Relaxed structures from a DFT study of these cases:
- a Si vacancy with added H near the interface of HfO2/SiO2 on Si0.75Ge0.25(001) strained to Si
- a Si vacancy near the interface of HfO2/SiO2 on Si0.75Ge0.25(001) strained to Si

They can include metastable forms and reference structures, such as a clean host or a free molecule. Learned potentials proposed many of the starting structures, and made any amorphous part.

A periodic cell (Ge22H4Hf33O130Si99, charge +2), relaxed in r2SCAN:
288
Lattice="10.8885 0 0 0 10.8885 0 1.0626 -0.3853 38.1647" pbc="T T T"
O 2.851 2.779 0.122
Si 4.057 3.879 0.19
O 8.329 8.142 0.172
Si 9.487 9.283 0.169
Si 4.091 9.405 0.245
Si 1.598 1.765 0.303
Si 2.012 7.064 0.255
Si 7.515 1.814 0.444
Si 9.163 3.586 0.448
Si 7.221 6.983 0.376
Ge 2.846 0.067 1.54
Si 0.265 8.154 1.486
Si 8.526 0.07 1.622
Si 5.697 2.794 1.589
Si 3.08 5.52 1.631
Ge 5.603 8.197 1.628
Ge 8.324 5.387 1.735
Ge 0.069 2.772 1.771
Si 4.318 1.395 2.906
Si 9.83 6.8 2.926
Ge 7.037 9.63 2.942
Ge 1.572 4.226 2.97
Si 1.531 9.534 2.954
Si 6.923 4.097 3.124
Si 4.343 6.82 3.092
Si 9.77 1.304 3.165
Ge 8.423 8.172 4.345
Si 5.631 0.059 4.372
Si 8.35 2.722 4.427
Ge 2.953 2.751 4.358
Si 0.206 5.515 4.435
Si 2.92 8.212 4.364
Si 0.27 -0.033 4.46
Si 5.658 5.486 4.505
Si 1.577 6.861 5.743
Si 4.296 9.563 5.743
Si 1.6 1.379 5.782
Si 7 1.367 5.756
Si 4.271 4.124 5.781
Si 9.74 4.101 5.762
Si 7.054 6.841 5.8
Si 9.765 9.524 5.763
Si 0.22 2.742 7.143
Ge 5.627 2.726 7.146
Si 5.671 8.214 7.148
Si 2.972 0.047 7.152
Ge 8.387 -0.005 7.158
Ge 2.905 5.495 7.179
Si 8.425 5.489 7.16
Ge 11.083 8.155 7.187
Si 9.783 1.367 8.525
Si 1.531 4.109 8.547
Ge 7.023 4.136 8.513
Si 4.324 6.858 8.527
Ge 1.59 9.578 8.544
Si 4.295 1.369 8.559
Si 9.732 6.802 8.602
Si 7.03 9.519 8.562
Si 5.706 0.04 9.914
Ge 8.369 2.692 9.933
Si 2.958 2.799 9.879
Si 5.635 5.481 9.917
Si 11.088 0.018 9.962
Si 11.084 5.443 9.978
Ge 2.983 8.205 9.992
Si 8.366 8.162 9.978
Si 1.647 1.397 11.182
Si 4.403 4.043 11.284
Si 9.671 4.095 11.3
Si 1.593 6.789 11.324
Si 6.987 6.772 11.305
Si 4.417 9.6 11.307
Si 6.913 1.443 11.355
Si 9.687 9.568 11.355
Ge 3.202 0.287 12.64
Ge 11.073 2.646 12.569
Si 3.042 5.471 12.711
Si 11.113 8.181 12.708
Si 8.273 0.025 12.821
Ge 8.145 5.256 12.784
Ge 5.698 8.173 12.769
Si 1.74 9.656 13.842
Ge 1.563 4.071 13.898
Si 9.68 6.764 14.025
Si 9.78 1.301 14.072
Si 4.238 6.914 14.196
Si 4.663 1.627 14.295
Si 6.626 3.706 14.331
Ge 7.029 9.495 14.368
Si 10.846 5.162 15.233
Si 0.614 0.191 15.291
Si 2.72 2.566 15.276
Si 8.631 2.862 15.378
Si 3.279 8.816 15.385
Si 5.758 5.667 15.501
Si 5.116 10.482 15.498
Si 8.228 7.732 15.619
O 1.698 1.356 15.668
O 9.688 4.08 15.726
O 7.089 6.573 15.776
H 0.692 5.765 16.359
O 3.02 3.388 16.625
O 8.209 2.089 16.744
O 11.222 10.274 16.682
O 2.47 8.661 16.822
O 5.049 5.474 16.946
H 5.456 10.715 16.931
O 8.842 8 17.107
Si 1.263 9.367 17.692
O 6.468 3.569 17.934
Si 7.831 2.714 18.204
Si 2.571 3.382 18.187
O 10.024 5.891 18.164
O 1.045 3.967 18.276
Si 5.303 4.64 18.314
O 11.175 8.251 18.323
Si 9.754 7.474 18.369
O 2.662 1.873 18.721
O 9.2 3.473 18.668
O 3.831 4.184 18.852
Si 10.48 4.486 18.859
O 1.941 10.251 18.852
O 7.346 1.566 19.198
O 5.98 5.532 19.469
Si 2.056 0.747 19.706
O 8.979 7.732 19.785
O 0.559 1.277 20.059
O 6.642 10.076 20.147
Si 7.505 0.547 20.439
O 10.709 4.749 20.414
O 9.112 0.28 20.541
O 2.929 0.563 21.039
Si 6.386 5.175 21.003
Si 10.365 1.031 21.213
O 7.823 4.507 21.262
Si 9.183 7.987 21.388
Hf 5.982 8.807 21.494
O 5.274 4.144 21.61
O 6.379 6.66 21.673
O 10.368 8.944 21.707
O 7.091 1.183 21.85
O 3.243 5.745 21.822
Hf 9.699 4.454 22.03
O 4.132 8.221 22.027
O 10.012 2.412 22.058
O 9.303 6.579 22.239
O 7.851 8.579 22.216
O 2.844 3.127 22.33
O 1.535 7.683 22.305
Si 3.876 4.354 22.361
O 10.996 0.264 22.495
Si 3.001 7.174 22.525
O 5.36 10.283 22.75
Hf 3.146 1.023 22.963
O 11.285 4.812 23.316
Hf 0.675 9.219 23.275
O 2.561 9.945 23.446
Hf 7.572 6.644 23.505
Hf 6.566 0.836 23.729
O 4.895 1.957 23.76
O 1.572 1.797 23.886
O 3.824 4.593 24.016
O 6.461 5.011 23.977
Hf 10.418 1.523 24.122
O 8.85 4.862 24.114
O 8.396 1.981 24.18
O 3.334 7.201 24.202
O 5.865 7.618 24.194
Hf 1.832 3.813 24.337
Hf 4.415 9.187 24.294
O 11.453 7.816 24.814
Hf 10.422 6.024 24.904
O 10.62 10.585 24.893
O 8.725 7.451 24.954
Hf 5.026 5.919 25.14
O 6.202 10.132 25.065
O 3.699 0.327 25.212
Hf 7.489 3.602 25.174
O 10.986 3.063 25.416
O 1.368 5.467 25.637
O 6.569 1.66 25.725
Hf 4.53 2.195 25.89
O 2.701 2.997 26.06
O 5.574 4.005 26.086
Hf 2.142 7.307 26.167
O 3.7 8.762 26.193
O 6.688 6.26 26.478
O 3.749 6.016 26.667
O 8.585 9.759 26.688
O 9.774 5.979 26.774
Hf 6.799 -0.264 26.93
Hf 8.282 7.578 26.947
Hf 10.504 10.408 26.944
O 1.436 0.764 27.009
O 1.261 9.106 27.025
O 7.982 3.745 27.068
Hf 3.001 10.465 27.059
O 9.908 1.442 27.188
Hf 0.92 2.704 27.31
O 4.672 0.874 27.515
O 6.486 8.788 27.718
Hf 6.492 4.903 28.046
O 1.923 6.886 28.229
O 9.957 7.929 28.183
O 7.252 1.113 28.361
O 10.374 3.897 28.366
Hf 8.859 2.481 28.53
O 2.225 3.774 28.479
O 4.887 3.644 28.601
Hf 3.358 5.458 28.641
O 8.005 6.156 28.709
Hf 9.937 5.84 28.904
O 5.205 6.366 29.008
O 2.751 9.701 29.018
O 10.602 10.32 29.032
Hf 0.818 8.499 29.127
Hf 5.581 1.864 29.352
O 0.909 1.85 29.511
Hf 5.756 8.302 29.544
O 7.278 3.453 29.56
O 5.388 10.45 29.806
O 3.718 1.485 30.065
O 11.048 6.926 30.279
O 9.257 1.866 30.435
Hf 2.344 2.949 30.351
O 2.892 5.099 30.538
O 7.373 8.185 30.527
Hf 10.882 0.475 30.735
Hf 3.587 10.337 30.664
O 9.517 4.648 30.898
O 4.387 8.443 31.048
O 0.914 9.348 31.041
O 5.841 2.478 31.395
Hf 7.912 3.223 31.538
O 1.934 0.841 31.765
O 1.043 3.675 31.807
Si 10.563 4.488 32.106
Si 7.695 8.395 32.093
O 3.488 3.365 32.229
O 7.063 4.91 32.231
Hf 11.145 7.849 32.271
O 9.868 0.074 32.435
O 2.375 7.198 32.419
O 9.154 7.838 32.382
O 7.438 9.943 32.465
Hf 2.496 5.17 32.594
Si 4.818 2.584 32.659
O 7.796 1.701 32.809
O 11.215 5.797 32.782
O 6.483 7.578 32.913
O 3.209 9.823 32.862
Si 8.393 0.232 33.066
Si 2.741 0.459 33.142
O 4.249 1.113 33.074
O 4.709 5.926 33.098
Hf 4.044 7.937 33.095
O 9.75 3.568 33.216
Si 6.357 5.925 33.232
O 5.431 3.312 33.994
O 11.206 8.698 34.082
O 1.919 0.765 34.471
O 2.414 5.166 34.574
O 8.252 0.041 34.699
O 7.172 5.826 34.656
Si 9.968 3.42 34.86
O 3.408 7.591 34.978
O 11.493 2.875 35.227
O 8.789 2.491 35.439
O 9.629 4.894 35.428
O 9.256 7.455 35.415
O 3.479 2.536 35.511
Si 5.104 2.788 35.505
Si 10.761 8.116 35.497
Si 1.945 1.958 35.565
Si 8.482 6.044 35.587
Si 2.429 6.427 35.571
Si 7.794 1.225 35.685
O 6.183 1.562 35.679
O 11.82 6.966 35.916
O 5.438 3.79 36.768
O 10.805 9.207 36.754
O 1.847 1.276 37.049
O 2.853 5.848 37.054
O 7.873 5.973 37.109
O 8.107 0.749 37.205
H 5.804 9.595 37.208
H 10.764 3.677 37.329
O 4.043 7.913 37.974

A periodic cell (Ge22H4Hf33O130Si99, charge -4), relaxed in HSE06:
288
Lattice="10.8885 0 0 0 10.8885 0 1.0626 -0.3853 38.1647" pbc="T T T"
O 2.853 2.743 0.12
O 8.314 8.119 0.17
Si 9.481 9.249 0.239
Si 4.054 3.841 0.26
Si 2.007 7.047 0.307
Si 4.074 9.377 0.321
Si 1.61 1.722 0.367
Si 7.206 6.967 0.44
Si 7.496 1.776 0.522
Si 9.133 3.543 0.53
Si 0.251 8.117 1.526
Ge 2.836 0.039 1.59
Si 5.679 2.752 1.646
Si 8.513 0.031 1.667
Si 3.07 5.492 1.658
Ge 5.589 8.165 1.67
Ge 0.069 2.732 1.793
Ge 8.303 5.371 1.771
Si 4.3 1.36 2.983
Ge 1.559 4.198 3.022
Si 9.813 6.776 2.991
Si 1.516 9.502 3.003
Ge 7.018 9.603 3.009
Si 4.332 6.783 3.141
Si 9.762 1.275 3.205
Si 6.916 4.068 3.169
Si 5.614 0.029 4.419
Ge 2.926 2.721 4.391
Ge 8.403 8.143 4.38
Si 2.909 8.181 4.396
Si 8.348 2.697 4.463
Si 5.649 5.449 4.542
Si 0.204 5.494 4.462
Si 0.255 10.827 4.499
Si 1.576 1.354 5.838
Si 6.977 1.357 5.795
Si 4.26 4.085 5.815
Si 9.743 4.09 5.811
Si 1.565 6.841 5.786
Si 7.038 6.808 5.848
Si 4.272 9.526 5.799
Si 9.733 9.515 5.805
Si 2.966 0.038 7.194
Ge 8.357 -0.009 7.183
Ge 5.612 2.712 7.189
Si 11.082 2.713 7.201
Ge 2.906 5.464 7.189
Si 8.407 5.46 7.2
Ge 11.066 8.145 7.198
Si 5.656 8.175 7.184
Si 4.351 1.286 8.622
Si 9.659 1.437 8.589
Si 1.554 4.084 8.58
Ge 7.074 4.057 8.587
Si 4.317 6.798 8.576
Si 9.718 6.805 8.629
Ge 1.554 9.57 8.579
Si 6.934 9.563 8.584
Si 10.988 0.039 9.913
Si 2.997 2.741 9.892
Si 5.667 5.424 9.942
Si 8.319 8.218 9.935
Si 5.909 0.205 10.042
Si 11.077 5.421 9.968
Ge 2.986 8.193 9.989
Ge 8.069 2.438 10.153
Si 1.558 1.39 11.132
Si 9.61 4.034 11.156
Si 4.475 9.64 11.181
Si 1.558 6.798 11.299
Si 6.985 6.827 11.289
Si 4.492 3.923 11.351
Si 9.505 9.719 11.352
Ge 3.011 0.093 12.463
Ge 11.015 2.676 12.485
Si 3.054 5.449 12.647
Ge 8.361 5.444 12.644
Si 11.012 8.248 12.63
Ge 5.675 8.226 12.714
Si 7.995 0.305 12.807
Si 6.025 2.392 12.766
Ge 1.562 4.064 13.816
Si 1.646 9.588 13.797
Si 9.728 1.343 14.027
Si 9.739 6.858 14.037
Si 4.353 1.293 14.062
Si 7.029 4.062 14.13
Si 4.248 6.879 14.128
Ge 7.008 9.567 14.345
Si 0.549 0.175 15.213
Si 2.656 2.499 15.163
Si 10.966 5.25 15.19
Si 8.781 3.026 15.316
Si 3.212 8.707 15.29
Si 5.859 5.735 15.403
Si 4.986 10.345 15.411
Si 8.251 7.84 15.598
O 1.584 1.364 15.653
O 9.888 4.149 15.81
O 7.069 6.744 15.831
H 0.855 5.872 16.285
O 3.037 3.309 16.522
O 8.209 2.25 16.642
O 11.189 10.249 16.626
H 5.177 -0.146 16.837
O 5.168 5.383 16.842
O 2.414 8.585 16.755
O 8.875 8.058 17.113
Si 1.261 9.363 17.607
Si 7.89 2.729 18.146
Si 2.595 3.389 18.071
O 6.497 3.549 18.089
O 10.069 5.932 18.149
O 1.086 4.008 18.227
Si 5.335 4.658 18.266
Si 9.78 7.512 18.352
O 11.191 8.297 18.35
O 9.246 3.491 18.638
O 2.661 1.909 18.679
O 3.841 4.206 18.735
O 1.982 10.275 18.729
Si 10.52 4.511 18.8
O 7.521 1.474 19.065
O 5.923 5.591 19.45
Si 2.069 0.744 19.608
O 9.025 7.735 19.79
O 0.561 1.221 19.992
O 6.674 10.055 20.053
Si 7.558 0.503 20.345
O 10.705 4.733 20.374
O 9.146 0.192 20.554
O 2.944 0.573 20.94
Si 6.337 5.2 20.975
Si 10.399 0.982 21.172
O 7.779 4.523 21.2
O 4.102 8.159 21.305
Si 9.185 7.963 21.396
Hf 5.932 8.827 21.398
O 5.25 4.142 21.577
O 7.082 1.17 21.721
O 3.21 5.734 21.695
O 6.32 6.644 21.722
O 10.358 8.893 21.81
O 10.016 2.371 21.985
Hf 9.653 4.425 21.956
O 9.299 6.536 22.223
O 1.652 7.753 22.226
O 7.827 8.52 22.169
O 2.805 3.153 22.275
Si 3.834 4.38 22.293
Si 3.151 7.259 22.257
O 11.056 0.244 22.452
O 5.344 10.205 22.727
Hf 3.149 0.978 22.867
O 11.216 4.752 23.259
Hf 0.789 9.198 23.262
O 2.651 9.978 23.414
Hf 7.557 6.675 23.504
Hf 6.594 0.882 23.627
O 4.854 1.92 23.645
O 1.592 1.785 23.832
O 3.677 7.281 23.84
O 3.792 4.615 23.953
O 6.415 5.051 23.975
Hf 10.436 1.517 24.066
O 8.398 2.018 24.112
O 8.803 4.854 24.082
Hf 1.82 3.802 24.253
O 6.004 7.683 24.38
Hf 4.62 9.294 24.547
Hf 10.394 6.005 24.822
O 11.462 7.798 24.767
O 8.778 7.418 24.932
O 6.515 10.212 24.932
O 10.676 10.627 24.898
Hf 4.975 5.969 25.091
O 3.782 0.332 25.247
Hf 7.431 3.624 25.155
O 10.994 3.015 25.375
O 1.359 5.447 25.514
O 6.504 1.758 25.596
Hf 4.48 2.223 25.801
O 2.663 3.048 26.005
O 3.324 8.668 25.985
O 5.519 4.056 26.09
Hf 1.954 7.244 26.28
O 6.714 6.258 26.475
O 3.678 6.083 26.647
O 8.627 9.717 26.687
O 9.902 6.013 26.752
Hf 8.336 7.609 26.936
Hf 10.482 10.414 26.933
Hf 6.579 10.582 26.903
O 7.96 3.732 27.045
O 1.553 0.754 27.076
O 1.158 9.063 27.134
Hf 3.126 10.362 27.067
O 9.972 1.454 27.207
Hf 0.952 2.655 27.268
O 4.694 1.107 27.514
O 6.702 8.708 27.789
Hf 6.513 4.95 28.017
O 7.237 1.124 28.302
O 1.802 6.783 28.292
O 9.93 7.885 28.27
O 10.378 3.872 28.359
Hf 8.839 2.462 28.494
O 2.246 3.728 28.481
Hf 3.383 5.422 28.635
O 4.888 3.776 28.674
O 8.061 6.087 28.707
Hf 9.995 5.826 28.887
O 5.186 6.429 28.976
O 2.765 9.631 29.06
O 10.571 10.317 29.063
Hf 11.66 8.507 29.176
Hf 5.581 1.911 29.275
O 7.273 3.437 29.549
Hf 5.782 8.333 29.512
O 0.907 1.847 29.581
O 5.389 10.456 29.724
O 3.747 1.49 30.083
O 11.023 6.922 30.346
O 9.223 1.844 30.415
Hf 2.357 2.937 30.361
O 2.883 5.094 30.532
O 7.348 8.158 30.581
Hf 10.858 0.477 30.744
Hf 3.617 10.345 30.661
O 9.536 4.595 30.961
O 4.452 8.495 31.095
O 11.752 9.353 31.087
O 5.845 2.502 31.407
Hf 7.902 3.217 31.515
O 1.958 0.823 31.778
O 1.074 3.676 31.84
Si 7.692 8.402 32.126
O 3.508 3.378 32.241
Si 10.584 4.458 32.163
O 7.089 4.917 32.259
Hf 11.139 7.836 32.307
O 2.396 7.201 32.422
O 9.152 7.86 32.42
O 9.866 0.109 32.471
O 7.446 9.956 32.481
Hf 2.508 5.173 32.6
Si 4.835 2.595 32.676
O 7.801 1.715 32.812
O 11.233 5.783 32.812
O 3.235 9.83 32.884
O 6.507 7.588 32.979
Si 8.392 0.252 33.09
O 4.263 1.122 33.078
O 4.744 5.937 33.108
Hf 4.064 7.94 33.106
Si 2.76 0.461 33.154
O 9.817 3.543 33.292
Si 6.389 5.927 33.266
O 5.426 3.305 34.029
O 11.193 8.686 34.123
O 1.939 0.768 34.479
O 2.455 5.187 34.575
O 8.239 0.049 34.715
O 7.198 5.813 34.685
Si 10.003 3.4 34.934
O 3.432 7.597 34.985
O 11.526 2.853 35.295
O 9.277 7.423 35.441
O 3.494 2.514 35.528
O 8.816 2.462 35.468
O 9.632 4.87 35.485
Si 10.771 8.102 35.548
Si 1.972 1.92 35.622
Si 5.115 2.779 35.55
Si 2.464 6.432 35.598
Si 7.807 1.215 35.737
O 6.201 1.556 35.687
Si 8.491 6.026 35.652
O 11.845 6.952 35.909
O 5.445 3.757 36.816
O 10.817 9.169 36.806
O 1.891 1.207 37.073
O 2.872 5.856 37.07
O 7.863 5.968 37.147
O 8.11 0.741 37.242
H 5.788 9.566 37.279
H 10.685 3.592 37.376
O 4.018 7.906 38.002

A periodic cell (Ge22H4Hf33O130Si99, charge -3, net moment 1 μB), relaxed in HSE06:
288
Lattice="10.8885 0 0 0 10.8885 0 1.0626 -0.3853 38.1647" pbc="T T T"
O 2.842 2.747 0.092
O 8.309 8.12 0.14
Si 9.47 9.256 0.229
Si 4.044 3.843 0.255
Si 1.996 7.055 0.311
Si 4.063 9.38 0.311
Si 1.599 1.73 0.36
Si 7.199 6.974 0.431
Si 7.488 1.783 0.518
Si 9.123 3.549 0.521
Si 0.238 8.125 1.521
Ge 2.824 0.043 1.579
Si 5.667 2.754 1.64
Si 8.501 0.034 1.659
Si 3.06 5.495 1.652
Ge 5.58 8.171 1.659
Ge 0.059 2.74 1.786
Ge 8.294 5.377 1.762
Si 4.288 1.361 2.976
Ge 1.551 4.202 3.018
Si 9.803 6.78 2.985
Si 1.506 9.508 2.997
Ge 7.008 9.605 3.002
Si 4.326 6.786 3.132
Si 9.754 1.279 3.196
Si 6.907 4.072 3.16
Si 5.604 0.03 4.411
Ge 2.916 2.722 4.386
Ge 8.393 8.145 4.374
Si 2.9 8.183 4.386
Si 8.338 2.7 4.454
Si 0.194 5.498 4.455
Si 5.64 5.452 4.534
Si 0.245 10.831 4.492
Si 1.566 1.356 5.833
Si 6.967 1.359 5.786
Si 4.252 4.087 5.807
Si 9.733 4.092 5.803
Si 1.556 6.844 5.778
Si 7.028 6.809 5.842
Si 4.262 9.527 5.791
Si 9.724 9.517 5.797
Si 2.957 0.038 7.187
Ge 8.347 -0.008 7.176
Ge 5.602 2.713 7.181
Si 11.07 2.714 7.195
Ge 2.897 5.465 7.18
Si 8.398 5.461 7.193
Ge 11.057 8.146 7.189
Si 5.645 8.176 7.178
Si 4.342 1.285 8.614
Si 9.647 1.437 8.584
Si 1.546 4.084 8.571
Ge 7.064 4.057 8.579
Si 4.306 6.798 8.568
Si 9.71 6.805 8.62
Ge 1.544 9.57 8.572
Si 6.924 9.563 8.577
Si 10.977 0.038 9.907
Si 2.987 2.739 9.883
Si 5.657 5.423 9.934
Si 8.309 8.217 9.927
Si 5.9 0.205 10.037
Si 11.07 5.421 9.958
Ge 2.975 8.191 9.981
Ge 8.057 2.44 10.147
Si 1.549 1.388 11.125
Si 9.603 4.034 11.145
Si 4.466 9.636 11.171
Si 4.485 3.917 11.341
Si 1.548 6.795 11.292
Si 6.976 6.823 11.282
Si 9.495 9.716 11.345
Ge 3.002 0.089 12.453
Ge 11.005 2.675 12.476
Si 3.044 5.442 12.637
Ge 8.356 5.44 12.635
Si 11.001 8.243 12.624
Si 6.029 2.376 12.745
Ge 5.666 8.223 12.705
Si 7.983 0.304 12.798
Ge 1.552 4.06 13.81
Si 1.639 9.581 13.787
Si 4.351 1.286 14.047
Si 9.721 1.34 14.019
Si 9.729 6.852 14.034
Si 7.031 4.047 14.117
Si 4.241 6.87 14.116
Ge 6.998 9.563 14.337
Si 2.651 2.488 15.144
Si 0.544 0.173 15.197
Si 10.954 5.243 15.187
Si 8.779 3.017 15.316
Si 3.207 8.698 15.276
Si 5.859 5.721 15.377
Si 4.975 10.339 15.401
Si 8.233 7.834 15.587
O 1.583 1.355 15.655
O 9.88 4.142 15.828
O 7.057 6.733 15.837
H 0.836 5.867 16.287
O 3.037 3.301 16.509
O 11.175 10.245 16.616
O 8.215 2.235 16.652
H 5.159 -0.153 16.83
O 5.171 5.341 16.818
O 2.409 8.576 16.75
O 8.852 8.055 17.116
Si 1.246 9.352 17.58
Si 2.586 3.388 18.046
Si 7.89 2.706 18.15
O 6.48 3.498 18.11
O 1.078 4.004 18.215
Si 5.328 4.622 18.236
O 10.044 5.93 18.173
Si 9.766 7.515 18.339
O 11.181 8.29 18.345
O 2.647 1.91 18.67
O 9.236 3.483 18.658
O 3.83 4.2 18.73
O 1.957 10.261 18.723
Si 10.512 4.503 18.788
O 7.54 1.459 19.098
O 5.931 5.563 19.419
Si 2.044 0.74 19.572
O 9.027 7.76 19.797
O 11.432 1.228 19.984
O 6.674 10.052 20.113
Si 7.551 0.513 20.39
O 10.726 4.718 20.369
O 9.136 0.196 20.633
O 2.924 0.556 20.911
Si 6.37 5.167 20.928
Si 10.409 0.994 21.186
O 7.804 4.495 21.204
Si 9.184 7.968 21.396
Hf 5.98 8.769 21.428
O 5.257 4.149 21.559
O 6.376 6.625 21.65
O 7.07 1.187 21.768
O 3.203 5.735 21.807
O 4.129 8.183 21.855
O 10.321 8.926 21.855
O 10.041 2.376 22.024
Hf 9.689 4.431 21.951
O 9.299 6.537 22.212
O 7.83 8.522 22.199
O 2.828 3.134 22.252
Si 3.862 4.353 22.311
O 1.562 7.719 22.292
O 11.123 0.27 22.451
Si 3.026 7.191 22.476
O 5.407 10.211 22.716
Hf 3.113 1.028 22.804
O 11.246 4.769 23.278
Hf 0.73 9.234 23.298
O 2.649 9.973 23.429
Hf 7.559 6.615 23.481
Hf 6.576 0.815 23.659
O 4.832 1.854 23.655
O 1.618 1.801 23.86
O 3.832 4.556 23.972
O 6.444 4.983 23.97
Hf 10.451 1.531 24.083
O 8.418 1.964 24.146
O 8.833 4.845 24.088
O 3.375 7.209 24.137
O 5.87 7.593 24.19
Hf 1.827 3.819 24.301
Hf 4.46 9.213 24.34
Hf 10.411 6.025 24.849
O 11.462 7.832 24.818
O 8.737 7.425 24.91
O 10.685 10.613 24.879
O 6.305 10.116 25.005
Hf 5.02 5.902 25.13
Hf 7.477 3.584 25.159
O 3.823 0.235 25.324
O 11.007 3.022 25.394
O 1.373 5.472 25.547
O 6.52 1.69 25.605
Hf 4.492 2.198 25.811
O 2.68 3.025 26.024
O 5.558 3.997 26.091
Hf 2.126 7.288 26.184
O 3.672 8.681 26.17
O 6.705 6.253 26.45
O 3.729 5.987 26.65
O 9.835 5.975 26.735
O 8.632 9.754 26.677
Hf 8.337 7.607 26.926
Hf 10.535 10.401 26.941
Hf 6.699 10.6 26.923
O 7.976 3.733 27.049
O 1.541 0.747 27.071
O 1.307 9.103 27.066
Hf 3.13 10.407 27.136
O 9.976 1.434 27.206
Hf 0.964 2.659 27.307
O 4.64 1.154 27.549
O 6.704 8.699 27.756
Hf 6.53 4.952 28.036
O 1.911 6.852 28.224
O 10.01 7.908 28.164
O 7.244 1.144 28.3
O 10.391 3.881 28.35
Hf 8.865 2.466 28.508
O 2.255 3.751 28.481
O 4.913 3.797 28.691
Hf 3.404 5.443 28.653
O 8.066 6.137 28.691
Hf 9.998 5.834 28.865
O 5.21 6.449 28.974
O 10.624 10.308 29.028
Hf 0.839 8.497 29.148
O 2.773 9.683 29.113
Hf 5.585 1.93 29.31
O 0.918 1.853 29.548
O 7.3 3.453 29.548
Hf 5.772 8.37 29.502
O 5.42 10.514 29.769
O 3.748 1.526 30.096
O 11.058 6.917 30.278
O 9.247 1.84 30.405
Hf 2.351 2.961 30.367
O 2.874 5.103 30.535
O 7.349 8.193 30.545
Hf 10.882 0.465 30.738
Hf 3.653 10.387 30.711
O 9.546 4.611 30.925
O 4.462 8.517 31.09
O 11.736 9.342 31.064
O 5.852 2.518 31.404
Hf 7.919 3.229 31.533
O 1.944 0.823 31.77
O 1.066 3.671 31.84
Si 10.581 4.47 32.142
Si 7.695 8.4 32.1
O 3.506 3.388 32.233
O 7.086 4.92 32.245
Hf 11.14 7.845 32.304
O 9.874 0.103 32.447
O 2.399 7.208 32.411
O 9.154 7.839 32.363
O 7.461 9.948 32.475
Hf 2.509 5.181 32.614
Si 4.83 2.6 32.67
O 7.808 1.704 32.785
O 11.235 5.793 32.782
O 6.508 7.585 32.943
O 3.219 9.833 32.884
O 4.25 1.114 33.026
Si 8.403 0.246 33.082
O 4.738 5.941 33.099
Hf 4.062 7.943 33.113
Si 2.741 0.465 33.158
O 9.785 3.564 33.258
Si 6.385 5.929 33.256
O 5.424 3.299 34.019
O 11.171 8.697 34.1
O 1.921 0.776 34.473
O 2.447 5.196 34.575
O 8.249 0.056 34.703
O 7.188 5.821 34.671
Si 9.986 3.412 34.913
O 3.424 7.6 34.975
O 11.512 2.866 35.255
O 8.795 2.475 35.432
O 9.261 7.436 35.412
O 3.485 2.516 35.496
Si 5.108 2.776 35.548
O 9.625 4.885 35.453
Si 10.753 8.116 35.537
Si 1.957 1.936 35.615
Si 8.481 6.037 35.642
Si 2.45 6.441 35.603
Si 7.802 1.22 35.728
O 6.192 1.548 35.664
O 11.829 6.964 35.876
O 5.441 3.756 36.804
O 10.806 9.18 36.789
O 1.871 1.23 37.062
O 2.848 5.865 37.069
O 7.858 5.973 37.132
O 8.111 0.755 37.227
H 5.774 9.568 37.265
H 10.664 3.586 37.357
O 4.009 7.906 37.986
